Relaxed structures from a DFT study of the aqueous cleavage of the Si-N bond of Si(OH)3-NH2 (a cluster model of silicon nitride) by acid hydrolysis with H3O⁺; 4 further explicit waters

They can include metastable forms and fragments. Learned potentials proposed many of the starting structures.

The reactants' complex (16 H, 1 N, 8 O and 1 Si atoms, charge +1, singlet), relaxed in B3LYP-D4 in a continuum of water:
26
pbc="F F F"
O -0.152 1.447 -0.354
Si -1.153 0.27 -0.815
O -2.304 0.808 -1.797
O -1.834 -0.633 0.332
N -0.099 -0.895 -1.771
O 0.639 0.007 3.532
O -0.229 -2.061 1.907
O 1.826 -1.646 0.163
O -1.985 2.946 -3.328
O 1.853 0.851 1.275
H 0.615 1.271 0.265
H -2.164 1.618 -2.368
H -1.14 2.939 -3.806
H 0.342 -0.449 -2.586
H 0.679 -1.267 -1.173
H 1.467 0.648 2.17
H 0.243 -0.777 3.086
H -0.621 -1.706 -2.125
H 0.57 -2.137 1.329
H -0.481 -2.964 2.154
H 2.073 -0.768 0.54
H 2.653 -2.131 0.018
H -1.964 3.767 -2.809
H -0.115 0.557 3.795
H 2.563 1.496 1.415
H -1.282 -1.192 0.95

The products' complex (16 H, 1 N, 8 O and 1 Si atoms, charge +1, singlet), relaxed in B3LYP-D4 in a continuum of water:
26
pbc="F F F"
O 0.012 -2.918 -2.201
Si -0.128 -1.858 -0.962
O 0.057 -2.663 0.446
O -1.579 -1.115 -1.081
N -0.063 2.272 0.181
O 0.555 1.465 -2.528
O 1.902 0.467 1.24
O 1.103 -0.781 -1.096
O -2.04 0.441 1.108
O -0.1 -0.877 2.518
H -0.66 -3.607 -2.307
H -0.012 -2.132 1.277
H -2.911 0.58 1.508
H 0.759 1.867 0.669
H -0.153 3.27 0.397
H -0.151 1.36 -3.187
H 0.069 2.136 -0.839
H -0.908 1.755 0.499
H 2.849 0.493 1.443
H 1.809 -0.048 0.404
H 0.956 0.003 -1.684
H 1.282 1.9 -3.001
H -1.484 -0.01 1.788
H -1.855 -0.543 -0.321
H 0.707 -0.362 2.27
H -0.015 -1.095 3.458

An intermediate (16 H, 1 N, 8 O and 1 Si atoms, charge +1, singlet), relaxed in B3LYP-D4 in a continuum of water:
26
pbc="F F F"
O -1.305 0.238 2.378
Si -1.66 -0.048 0.783
O -1.19 1.035 -0.366
O -2.618 -1.333 0.345
N -3.272 0.983 1.034
O 3.391 0.952 -0.682
O 0.997 0.731 -2.02
O 0.44 -1.919 -1.801
O 2.075 -0.102 1.503
O -0.127 -1.115 0.608
H -0.522 -0.185 2.759
H -0.369 0.891 -0.892
H -2.183 -2.186 0.211
H -3.878 0.586 1.759
H -3.07 1.948 1.314
H 4.116 0.427 -1.06
H -3.83 1.036 0.177
H 3.763 1.84 -0.554
H 0.971 1.285 -2.814
H 1.885 0.874 -1.613
H -0.331 -2.199 -2.32
H 0.645 -1 -2.103
H 2.621 0.251 0.76
H 2.634 -0.753 1.954
H 0.754 -0.735 0.951
H 0.06 -1.502 -0.311

An intermediate (16 H, 1 N, 8 O and 1 Si atoms, charge +1, singlet), relaxed in B3LYP-D4 in a continuum of water:
26
pbc="F F F"
O -0.594 1.461 0.323
Si -0.533 0.817 -1.232
O -1.28 1.628 -2.484
O -0.088 -0.788 -1.51
N -2.303 0.076 -0.816
O 2.734 0.272 0.347
O 0.074 -2.827 0.278
O 1.074 1.464 -1.459
O 1.342 -1.264 1.869
O -0.686 0.084 2.66
H 0.163 2.031 0.529
H -0.713 2.238 -2.978
H -0.152 -2.148 -0.405
H -2.98 0.81 -0.59
H -2.69 -0.454 -1.602
H 3.199 0.96 0.847
H -2.28 -0.561 -0.013
H 1.897 -0.639 1.265
H 0.834 -0.89 -1.791
H -0.773 -3.11 0.66
H 2.178 0.754 -0.323
H 1.457 1.384 -2.345
H 0.58 -0.704 2.271
H 0.87 -1.944 1.258
H -0.554 0.706 3.392
H -0.776 0.642 1.846
